Relaxed crystal structures

InTiN2 (P4/nmm), relaxed in r2SCAN:
{"group": "P4/nmm", "origin": 2, "cell": {"a": 3.727, "c": 7.66}, "sites": [["In", "2c", 0.25, 0.25, 0.3607], ["Ti", "2c", 0.25, 0.25, 0.9059], ["N", "2a", 0.75, 0.25, 0], ["N", "2c", 0.25, 0.25, 0.654]]}

InTiN2 (R-3m), relaxed in r2SCAN:
{"group": "R-3m", "cell": {"a": 3.132, "c": 15.866}, "sites": [["In", "3a", 0, 0, 0], ["Ti", "3b", 0, 0, 0.5], ["N", "6c", 0, 0, 0.2441]]}

InTiN2 (Pna21), relaxed in r2SCAN:
{"group": "Pna2_1", "cell": {"a": 5.963, "b": 6.747, "c": 5.652}, "sites": [["Ti", "4a", 0.0558, 0.1331, 0], ["In", "4a", 0.1002, 0.61, -0.0071], ["N", "4a", 0.0472, 0.1124, 0.3452], ["N", "4a", 0.1291, 0.6502, 0.3906]]}

InTiN2 (P-3m1), relaxed in r2SCAN:
{"group": "P-3m1", "cell": {"a": 3.307, "c": 11.961}, "sites": [["In", "1a", 0, 0, 0], ["In", "1b", 0, 0, 0.5], ["N", "2d", "1/3", "2/3", 0.1002], ["Ti", "2d", "1/3", "2/3", 0.2491], ["N", "2d", "2/3", "1/3", 0.2999]]}

InTiN2 (P3), relaxed in r2SCAN:
{"group": "P3", "cell": {"a": 6.037, "c": 30.141}, "sites": [["N", "1a", 0, 0, 0], ["N", "3d", 0.5031, -0.0001, -0.0006], ["Ti", "1b", "1/3", "2/3", 0.0327], ["Ti", "3d", 0.8322, 0.6653, 0.0304], ["N", "1c", "2/3", "1/3", 0.0747], ["N", "3d", 0.1665, 0.333, 0.075], ["Ti", "1a", 0, 0, 0.1154], ["Ti", "3d", 0.5011, 0.0021, 0.1159], ["N", "1b", "1/3", "2/3", 0.1554], ["N", "3d", 0.8338, 0.6675, 0.1552], ["Ti", "1c", "2/3", "1/3", 0.1946], ["Ti", "3d", 0.1658, 0.3317, 0.1946], ["N", "1a", 0, 0, 0.236], ["N", "3d", 0.5013, 0.0027, 0.2356], ["Ti", "1b", "1/3", "2/3", 0.276], ["Ti", "3d", 0.8341, 0.6679, 0.2776], ["N", "1c", "2/3", "1/3", 0.3173], ["N", "3d", 0.1744, 0.3481, 0.3143], ["In", "1a", 0, 0, 0.375], ["Ti", "3d", 0.4995, 0.0001, 0.3557], ["N", "1a", 0, 0, 0.4513], ["N", "1b", "1/3", "2/3", 0.406], ["N", "1c", "2/3", "1/3", 0.4119], ["In", "3d", 0.3529, 0.0009, 0.4509], ["N", "3d", 0.3515, -0.0009, 0.5217], ["In", "1a", 0, 0, 0.538], ["In", "1b", "1/3", "2/3", 0.5497], ["In", "1c", "2/3", "1/3", 0.5493], ["N", "1a", 0, 0, 0.6125], ["N", "1b", "1/3", "2/3", 0.6202], ["N", "1c", "2/3", "1/3", 0.6199], ["In", "3d", 0.3255, 0.0003, 0.6423], ["N", "3d", 0.3304, 0.0001, 0.7138], ["In", "1a", 0, 0, 0.7399], ["In", "1b", "1/3", "2/3", 0.7378], ["In", "1c", "2/3", "1/3", 0.7378], ["N", "1a", 0, 0, 0.8114], ["N", "1b", "1/3", "2/3", 0.8095], ["N", "1c", "2/3", "1/3", 0.8095], ["In", "3d", 0.3363, 0, 0.8348], ["N", "3d", 0.3379, 0.0004, 0.9065], ["In", "1a", 0, 0, 0.9277], ["In", "1b", "1/3", "2/3", 0.9336], ["In", "1c", "2/3", "1/3", 0.9342]]}

InTiN2 (P3), relaxed in r2SCAN:
{"group": "P3", "cell": {"a": 6.064, "c": 30.806}, "sites": [["N", "1a", 0, 0, 0], ["N", "3d", 0.4975, -0.0085, 0.0011], ["Ti", "1b", "1/3", "2/3", 0.0407], ["Ti", "3d", 0.8322, 0.6633, 0.039], ["N", "1c", "2/3", "1/3", 0.079], ["N", "3d", 0.166, 0.332, 0.0786], ["Ti", "1a", 0, 0, 0.1181], ["Ti", "3d", 0.5, -0.0004, 0.1187], ["N", "1b", "1/3", "2/3", 0.1577], ["N", "3d", 0.8331, 0.6664, 0.1578], ["Ti", "1c", "2/3", "1/3", 0.1963], ["Ti", "3d", 0.1667, 0.3346, 0.1967], ["N", "1a", 0, 0, 0.2353], ["N", "3d", 0.4998, -0.0007, 0.235], ["Ti", "1b", "1/3", "2/3", 0.2803], ["Ti", "3d", 0.8351, 0.6674, 0.2807], ["N", "1c", "2/3", "1/3", 0.3074], ["N", "3d", 0.1627, 0.3348, 0.3093], ["In", "3d", 0.3926, -0.0044, 0.3852], ["N", "3d", 0.332, -0.0003, 0.4567], ["In", "3d", 0.6678, 0.0003, 0.48], ["N", "3d", 0.6667, 0.0001, 0.5505], ["In", "3d", 0.3333, -0.0001, 0.5737], ["N", "3d", 0.3334, -0.0002, 0.6442], ["In", "3d", 0.6671, 0.0003, 0.6674], ["N", "3d", 0.6685, 0.0011, 0.738], ["In", "3d", 0.3342, -0.0015, 0.7612], ["N", "3d", 0.3372, -0.004, 0.8318], ["In", "3d", 0.9967, 0.6721, 0.8558], ["N", "3d", 0.8647, 0.6988, 0.9226], ["In", "1c", "2/3", "1/3", 0.9493], ["Ti", "3d", 0.1515, 0.3135, 0.9593]]}

InTiN2 (P3), relaxed in r2SCAN:
{"group": "P3", "cell": {"a": 6.061, "c": 32.359}, "sites": [["N", "1a", 0, 0, 0], ["N", "3d", 0.4991, -0.0024, 0.0001], ["Ti", "1b", "1/3", "2/3", 0.0391], ["Ti", "3d", 0.8321, 0.6647, 0.0376], ["N", "1c", "2/3", "1/3", 0.0756], ["N", "3d", 0.1665, 0.3326, 0.0751], ["Ti", "1a", 0, 0, 0.1129], ["Ti", "3d", 0.4983, -0.003, 0.112], ["N", "1b", "1/3", "2/3", 0.1501], ["N", "3d", 0.834, 0.668, 0.1496], ["Ti", "1c", "2/3", "1/3", 0.1845], ["Ti", "3d", 0.1718, 0.3435, 0.1893], ["N", "1a", 0, 0, 0.224], ["N", "3d", 0.5062, 0.0125, 0.2242], ["Ti", "3d", 0.8379, 0.6759, 0.2584], ["N", "3d", 0.6996, 0.8491, 0.3014], ["Ti", "1a", 0, 0, 0.3327], ["In", "1b", "1/3", "2/3", 0.3267], ["In", "1c", "2/3", "1/3", 0.3287], ["N", "1a", 0, 0, 0.3937], ["N", "1b", "1/3", "2/3", 0.3934], ["N", "1c", "2/3", "1/3", 0.3934], ["In", "3d", 0.3326, -0.0033, 0.4181], ["N", "3d", 0.3336, 0.0002, 0.4841], ["In", "1a", 0, 0, 0.5076], ["In", "1b", "1/3", "2/3", 0.5078], ["In", "1c", "2/3", "1/3", 0.5077], ["N", "1a", 0, 0, 0.5739], ["N", "1b", "1/3", "2/3", 0.5741], ["N", "1c", "2/3", "1/3", 0.574], ["In", "3d", 0.3332, 0.0003, 0.5973], ["N", "3d", 0.3332, 0.0005, 0.6637], ["In", "1a", 0, 0, 0.687], ["In", "1b", "1/3", "2/3", 0.6865], ["In", "1c", "2/3", "1/3", 0.6869], ["N", "1a", 0, 0, 0.7537], ["N", "1b", "1/3", "2/3", 0.7529], ["N", "1c", "2/3", "1/3", 0.7535], ["In", "3d", 0.3337, -0.0013, 0.7763], ["N", "3d", 0.3342, -0.0031, 0.8432], ["In", "3d", 0.997, 0.6672, 0.8669], ["N", "3d", 0.8433, 0.6665, 0.9301], ["Ti", "1c", "2/3", "1/3", 0.9574], ["Ti", "3d", 0.1596, 0.3187, 0.963]]}

In21Ti19N40 (P3), no spin, relaxed in r2SCAN:
{"group": "P3", "cell": {"a": 6.06, "c": 32.673}, "sites": [["N", "1a", 0, 0, 0], ["N", "3d", 0.4989, -0.003, 0.0001], ["Ti", "1b", "1/3", "2/3", 0.0385], ["Ti", "3d", 0.8313, 0.6632, 0.0369], ["N", "1c", "2/3", "1/3", 0.0748], ["N", "3d", 0.167, 0.3324, 0.0744], ["Ti", "1a", 0, 0, 0.1118], ["Ti", "3d", 0.4981, -0.0023, 0.1114], ["N", "1b", "1/3", "2/3", 0.1484], ["N", "3d", 0.8341, 0.67, 0.1483], ["Ti", "1c", "2/3", "1/3", 0.1812], ["Ti", "3d", 0.1757, 0.3413, 0.187], ["N", "1a", 0, 0, 0.2254], ["N", "3d", 0.5107, 0.0097, 0.2218], ["Ti", "3d", 0.7963, 0.6495, 0.2557], ["N", "3d", 0.6813, 0.6893, 0.3101], ["In", "1a", 0, 0, 0.3404], ["In", "1b", "1/3", "2/3", 0.3309], ["In", "1c", "2/3", "1/3", 0.3331], ["N", "1a", 0, 0, 0.4043], ["N", "1b", "1/3", "2/3", 0.3975], ["N", "1c", "2/3", "1/3", 0.3983], ["In", "3d", 0.3392, -0.002, 0.4236], ["N", "3d", 0.3357, -0.0002, 0.4891], ["In", "1a", 0, 0, 0.5113], ["In", "1b", "1/3", "2/3", 0.5128], ["In", "1c", "2/3", "1/3", 0.5126], ["N", "1a", 0, 0, 0.5774], ["N", "1b", "1/3", "2/3", 0.5785], ["N", "1c", "2/3", "1/3", 0.5783], ["In", "3d", 0.3323, 0.0003, 0.6009], ["N", "3d", 0.3329, 0.0005, 0.6668], ["In", "1a", 0, 0, 0.6898], ["In", "1b", "1/3", "2/3", 0.689], ["In", "1c", "2/3", "1/3", 0.6895], ["N", "1a", 0, 0, 0.7559], ["N", "1b", "1/3", "2/3", 0.755], ["N", "1c", "2/3", "1/3", 0.7557], ["In", "3d", 0.3338, -0.0015, 0.7781], ["N", "3d", 0.3342, -0.0036, 0.8444], ["In", "3d", 0.9964, 0.6673, 0.8678], ["N", "3d", 0.8446, 0.6665, 0.9305], ["Ti", "1c", "2/3", "1/3", 0.9574], ["Ti", "3d", 0.1605, 0.3185, 0.9633]]}

InTiN2 (P4/nmm), relaxed in r2SCAN:
{"group": "P4/nmm", "origin": 2, "cell": {"a": 3.021, "c": 138.667}, "sites": [["Ti", "2c", 0.25, 0.25, 0.0076], ["N", "2c", 0.75, 0.75, 0.0076], ["Ti", "2c", 0.75, 0.75, 0.0228], ["N", "2c", 0.25, 0.25, 0.0228], ["Ti", "2c", 0.25, 0.25, 0.038], ["N", "2c", 0.75, 0.75, 0.038], ["Ti", "2c", 0.75, 0.75, 0.0531], ["N", "2c", 0.25, 0.25, 0.0532], ["Ti", "2c", 0.25, 0.25, 0.0684], ["N", "2c", 0.75, 0.75, 0.0684], ["Ti", "2c", 0.75, 0.75, 0.0836], ["N", "2c", 0.25, 0.25, 0.0835], ["Ti", "2c", 0.25, 0.25, 0.0987], ["N", "2c", 0.75, 0.75, 0.0988], ["Ti", "2c", 0.75, 0.75, 0.114], ["N", "2c", 0.25, 0.25, 0.1139], ["Ti", "2c", 0.25, 0.25, 0.1291], ["N", "2c", 0.75, 0.75, 0.1293], ["Ti", "2c", 0.75, 0.75, 0.1438], ["N", "2c", 0.25, 0.25, 0.1443], ["In", "2c", 0.25, 0.25, 0.1641], ["In", "2c", 0.75, 0.75, 0.1846], ["In", "2c", 0.25, 0.25, 0.2043], ["In", "2c", 0.75, 0.75, 0.2246], ["In", "2c", 0.25, 0.25, 0.2447], ["In", "2c", 0.75, 0.75, 0.2645], ["In", "2c", 0.25, 0.25, 0.2845], ["In", "2c", 0.75, 0.75, 0.305], ["In", "2c", 0.25, 0.25, 0.3246], ["In", "2c", 0.75, 0.75, 0.3439], ["N", "2c", 0.25, 0.25, 0.3705], ["N", "2c", 0.25, 0.25, 0.3784], ["N", "2c", 0.75, 0.75, 0.3984], ["N", "2c", 0.75, 0.75, 0.4062], ["N", "2c", 0.25, 0.25, 0.4263], ["N", "2c", 0.25, 0.25, 0.4341], ["N", "2c", 0.75, 0.75, 0.4542], ["N", "2c", 0.75, 0.75, 0.4621], ["N", "2c", 0.25, 0.25, 0.4821], ["N", "2c", 0.25, 0.25, 0.49]]}

InTiN2 (P3), relaxed in r2SCAN:
{"group": "P3", "cell": {"a": 6.073, "c": 32.554}, "sites": [["N", "1a", 0, 0, 0.002], ["N", "3d", 0.4957, -0.0087, -0.003], ["Ti", "1b", "1/3", "2/3", 0.0336], ["Ti", "3d", 0.8371, 0.6742, 0.0357], ["N", "1c", "2/3", "1/3", 0.0726], ["N", "3d", 0.167, 0.3339, 0.0727], ["Ti", "1a", 0, 0, 0.1107], ["Ti", "3d", 0.499, -0.0021, 0.11], ["N", "1b", "1/3", "2/3", 0.1467], ["N", "3d", 0.8343, 0.6687, 0.1466], ["Ti", "1c", "2/3", "1/3", 0.1817], ["Ti", "3d", 0.171, 0.3419, 0.1854], ["N", "1a", 0, 0, 0.2207], ["N", "3d", 0.5058, 0.0114, 0.2198], ["Ti", "3d", 0.8297, 0.6599, 0.2575], ["N", "3d", 0.7038, 0.8523, 0.2955], ["Ti", "1a", 0, 0, 0.328], ["In", "1b", "1/3", "2/3", 0.3212], ["N", "1c", "2/3", "1/3", 0.2894], ["N", "1a", 0, 0, 0.3896], ["N", "1b", "1/3", "2/3", 0.3882], ["In", "1c", "2/3", "1/3", 0.3529], ["In", "3d", 0.3277, -0.0083, 0.4127], ["N", "3d", 0.3335, 0, 0.4784], ["In", "1a", 0, 0, 0.5015], ["In", "1b", "1/3", "2/3", 0.5017], ["In", "1c", "2/3", "1/3", 0.5016], ["N", "1a", 0, 0, 0.5676], ["N", "1b", "1/3", "2/3", 0.5677], ["N", "1c", "2/3", "1/3", 0.5675], ["In", "3d", 0.3338, 0.0007, 0.5905], ["N", "3d", 0.3344, 0.0013, 0.6567], ["In", "1a", 0, 0, 0.6789], ["In", "1b", "1/3", "2/3", 0.6788], ["In", "1c", "2/3", "1/3", 0.68], ["N", "1a", 0, 0, 0.7451], ["N", "1b", "1/3", "2/3", 0.745], ["N", "1c", "2/3", "1/3", 0.7467], ["In", "3d", 0.3296, -0.0041, 0.7679], ["N", "3d", 0.3259, -0.0083, 0.8344], ["In", "1a", 0, 0, 0.8584], ["In", "1b", "1/3", "2/3", 0.8588], ["In", "1c", "2/3", "1/3", 0.8522], ["N", "1a", 0, 0, 0.9256], ["N", "1b", "1/3", "2/3", 0.9271], ["N", "1c", "2/3", "1/3", 0.9157], ["Ti", "1c", "2/3", "1/3", 0.9687], ["Ti", "3d", 0.1664, 0.3327, 0.9585]]}

InTiN2 (P3), relaxed in r2SCAN:
{"group": "P3", "cell": {"a": 6.057, "c": 32.263}, "sites": [["N", "1a", 0, 0, 0], ["N", "3d", 0.5001, 0.0001, 0.0004], ["Ti", "1b", "1/3", "2/3", 0.0381], ["Ti", "3d", 0.8344, 0.6685, 0.0382], ["N", "1c", "2/3", "1/3", 0.0753], ["N", "3d", 0.1661, 0.3321, 0.075], ["Ti", "1a", 0, 0, 0.1132], ["Ti", "3d", 0.4978, -0.0041, 0.112], ["N", "1b", "1/3", "2/3", 0.1505], ["N", "3d", 0.8344, 0.6688, 0.15], ["Ti", "1c", "2/3", "1/3", 0.185], ["Ti", "3d", 0.1709, 0.3415, 0.1895], ["N", "1a", 0, 0, 0.2244], ["N", "3d", 0.5057, 0.0111, 0.2239], ["Ti", "3d", 0.8287, 0.6585, 0.2624], ["N", "3d", 0.7053, 0.8539, 0.3], ["Ti", "1a", 0, 0, 0.3334], ["In", "1b", "1/3", "2/3", 0.3252], ["N", "1c", "2/3", "1/3", 0.295], ["N", "1a", 0, 0, 0.3952], ["In", "1c", "2/3", "1/3", 0.3606], ["In", "3d", 0.3126, -0.0524, 0.4168], ["N", "3d", 0.3314, -0.0025, 0.4836], ["In", "1a", 0, 0, 0.5066], ["In", "1b", "1/3", "2/3", 0.5081], ["In", "1c", "2/3", "1/3", 0.5054], ["N", "1a", 0, 0, 0.5736], ["N", "1b", "1/3", "2/3", 0.5744], ["N", "1c", "2/3", "1/3", 0.5726], ["In", "3d", 0.3343, 0.002, 0.5965], ["N", "3d", 0.3338, 0.0002, 0.6634], ["In", "1a", 0, 0, 0.686], ["In", "1b", "1/3", "2/3", 0.6863], ["In", "1c", "2/3", "1/3", 0.6862], ["N", "1a", 0, 0, 0.7529], ["N", "1b", "1/3", "2/3", 0.7534], ["N", "1c", "2/3", "1/3", 0.7531], ["In", "3d", 0.3329, 0.0013, 0.7758], ["N", "3d", 0.3325, 0.0031, 0.8429], ["In", "1a", 0, 0, 0.8685], ["In", "1b", "1/3", "2/3", 0.8629], ["In", "1c", "2/3", "1/3", 0.8675], ["N", "3d", 0.8365, 0.6667, 0.9298], ["N", "1b", "1/3", "2/3", 0.9303], ["Ti", "1c", "2/3", "1/3", 0.9603], ["Ti", "3d", 0.1656, 0.332, 0.9587]]}

InTiN2 (P3), relaxed in r2SCAN:
{"group": "P3", "cell": {"a": 6.067, "c": 29.24}, "sites": [["N", "1a", 0, 0, 0], ["N", "3d", 0.4971, -0.0082, 0.0051], ["Ti", "1b", "1/3", "2/3", 0.0402], ["Ti", "3d", 0.8283, 0.6585, 0.0366], ["N", "1c", "2/3", "1/3", 0.0812], ["N", "3d", 0.1649, 0.33, 0.0823], ["Ti", "1a", 0, 0, 0.1234], ["Ti", "3d", 0.4997, -0.0009, 0.1241], ["N", "1b", "1/3", "2/3", 0.165], ["N", "3d", 0.8346, 0.6691, 0.1646], ["Ti", "1c", "2/3", "1/3", 0.205], ["Ti", "3d", 0.1705, 0.3411, 0.2074], ["N", "1a", 0, 0, 0.2473], ["N", "3d", 0.5067, 0.0131, 0.2448], ["Ti", "3d", 0.8337, 0.6681, 0.2915], ["N", "3d", 0.7009, 0.8515, 0.3277], ["N", "1c", "2/3", "1/3", 0.3249], ["In", "1b", "1/3", "2/3", 0.3522], ["In", "1a", 0, 0, 0.3818], ["In", "1c", "2/3", "1/3", 0.3964], ["In", "3d", 0.3175, -0.0514, 0.4567], ["N", "3d", 0.3323, 0.0012, 0.5292], ["In", "3d", 0.6664, 0.0001, 0.5562], ["N", "3d", 0.6661, -0.0015, 0.6289], ["In", "1a", 0, 0, 0.6561], ["In", "1b", "1/3", "2/3", 0.6565], ["In", "1c", "2/3", "1/3", 0.6549], ["N", "1a", 0, 0, 0.7289], ["N", "1b", "1/3", "2/3", 0.7294], ["N", "1c", "2/3", "1/3", 0.7271], ["In", "3d", 0.6685, 0.0062, 0.7553], ["N", "3d", 0.6687, 0.0119, 0.8281], ["In", "1a", 0, 0, 0.8545], ["In", "1b", "1/3", "2/3", 0.8469], ["In", "1c", "2/3", "1/3", 0.8667], ["N", "3d", 0.835, 0.6889, 0.9189], ["N", "1b", "1/3", "2/3", 0.9222], ["Ti", "3d", 0.1708, 0.3239, 0.9478]]}

InTiN2 (R3m), relaxed in r2SCAN:
{"group": "R3m", "cell": {"a": 3.48, "c": 93.31}, "sites": [["In", "3a", 0, 0, 0], ["In", "3a", 0, 0, 0.0304], ["In", "3a", 0, 0, 0.0932], ["In", "3a", 0, 0, 0.4891], ["In", "3a", 0, 0, 0.7287], ["In", "3a", 0, 0, 0.7911], ["Ti", "3a", 0, 0, 0.5429], ["Ti", "3a", 0, 0, 0.5877], ["Ti", "3a", 0, 0, 0.6361], ["Ti", "3a", 0, 0, 0.852], ["Ti", "3a", 0, 0, 0.8988], ["Ti", "3a", 0, 0, 0.9439], ["N", "3a", 0, 0, 0.0703], ["N", "3a", 0, 0, 0.4662], ["N", "3a", 0, 0, 0.5207], ["N", "3a", 0, 0, 0.5653], ["N", "3a", 0, 0, 0.6107], ["N", "3a", 0, 0, 0.6561], ["N", "3a", 0, 0, 0.7057], ["N", "3a", 0, 0, 0.7682], ["N", "3a", 0, 0, 0.8308], ["N", "3a", 0, 0, 0.8758], ["N", "3a", 0, 0, 0.9214], ["N", "3a", 0, 0, 0.9659]]}

TiN (P63/mmc), relaxed in r2SCAN:
{"group": "P6_3/mmc", "cell": {"a": 3.492, "c": 4.212}, "sites": [["Ti", "2c", "1/3", "2/3", 0.25], ["N", "2d", "1/3", "2/3", 0.75]]}
